Relaxed structures: β-In0.25Ga1.75O3/β-Al0.5In0.5GaO3 on β-In0.25Ga1.75O3(−201)

Each layer is strained to the substrate's lattice, and an alloy is one ordered cell. In a superlattice, the layers' middles were held while the interfaces relaxed.

A superlattice of the two layers (Al6Ga33In9O72), relaxed in r2SCAN:
120
Lattice="14.9957 0 0 0 3.086 0 5.9421 0 28.4877" pbc="T T T"
In 5.131 0 0.002
Ga 2.253 1.543 0.007
Al 12.652 1.543 0.019
O 13.314 0 0.951
O 10.961 1.543 0.974
O 3.229 0 1.082
O 5.889 1.543 1.182
O 8.463 0 1.295
O 0.789 1.543 1.26
Ga 14.961 0 1.836
Ga 7.573 1.543 1.835
Ga 11.053 1.543 2.827
Ga 3.471 0 2.955
O 10.238 0 3.438
O 2.639 1.543 3.514
O 12.724 1.543 3.54
O 15.326 0 3.692
O 7.432 1.543 3.703
O 5.093 0 3.851
Al 1.27 1.543 4.738
In 8.544 0 4.762
In 13.429 0 4.753
Al 5.732 1.543 4.776
O 1.903 0 5.685
O 6.656 0 5.843
O 14.593 1.543 5.779
O 4.352 1.543 6.008
O 9.255 1.543 5.959
O 11.774 0 6.125
Ga 3.529 0 6.586
Ga 10.91 1.543 6.667
Ga 14.578 1.543 7.627
Ga 6.963 0 7.708
O 13.714 0 8.169
O 6.14 1.543 8.286
O 16.233 1.543 8.335
O 3.836 0 8.451
O 10.895 1.543 8.515
O 8.589 0 8.609
In 12.045 0 9.509
In 16.943 0 9.532
Al 4.757 1.543 9.488
Al 9.222 1.543 9.556
O 5.389 0 10.438
O 3.093 1.543 10.537
O 10.153 0 10.588
O 12.731 1.543 10.732
O 7.85 1.543 10.768
O 15.256 0 10.878
Ga 7.012 0 11.317
Ga 14.396 1.543 11.422
Ga 10.498 0 12.43
Ga 3.082 1.543 12.385
O 17.203 0 12.912
O 9.69 1.543 13.014
O 4.733 1.543 13.094
O 7.297 0 13.179
O 14.389 1.543 13.272
O 12.095 0 13.368
Ga 8.246 1.543 14.242
In 5.437 0 14.303
In 15.54 0 14.274
Al 12.716 1.543 14.308
O 8.87 0 15.281
O 6.547 1.543 15.338
O 13.632 0 15.35
O 11.341 1.543 15.543
O 16.243 1.543 15.469
O 3.755 0 15.614
Ga 10.508 0 16.109
Ga 17.908 1.543 16.157
Ga 13.899 0 17.203
Ga 6.66 1.543 17.185
O 5.775 0 17.674
O 13.077 1.543 17.794
O 10.64 0 17.984
O 15.551 0 18.033
O 8.266 1.543 18.032
O 17.968 1.543 17.995
In 4.108 0 19.016
Ga 8.925 0 19.024
Ga 11.605 1.543 19.025
Ga 16.214 1.543 19.034
O 9.882 1.543 20.023
O 12.259 0 20.055
O 17.181 0 20.085
O 4.859 1.543 20.193
O 7.422 0 20.285
O 14.757 1.543 20.29
Ga 6.555 1.543 20.822
Ga 13.923 0 20.855
Ga 17.382 0 21.944
Ga 10.113 1.543 21.875
O 9.274 0 22.432
O 16.551 1.543 22.515
O 14.111 0 22.722
O 6.485 1.543 22.683
O 11.731 1.543 22.739
O 19.031 0 22.771
Ga 12.389 0 23.74
Ga 19.706 1.543 23.746
In 7.586 0 23.763
Ga 15.097 1.543 23.772
O 5.665 0 24.834
O 15.752 0 24.799
O 13.37 1.543 24.761
O 8.356 1.543 24.919
O 10.914 0 25.023
O 18.236 1.543 25.022
Ga 17.42 0 25.615
Ga 10.046 1.543 25.562
Ga 13.601 1.543 26.615
Ga 5.839 0 26.713
O 12.767 0 27.179
O 19.986 1.543 27.273
O 9.973 1.543 27.42
O 7.509 0 27.512
O 17.636 0 27.484
O 15.223 1.543 27.482
Ga 15.893 0 28.469
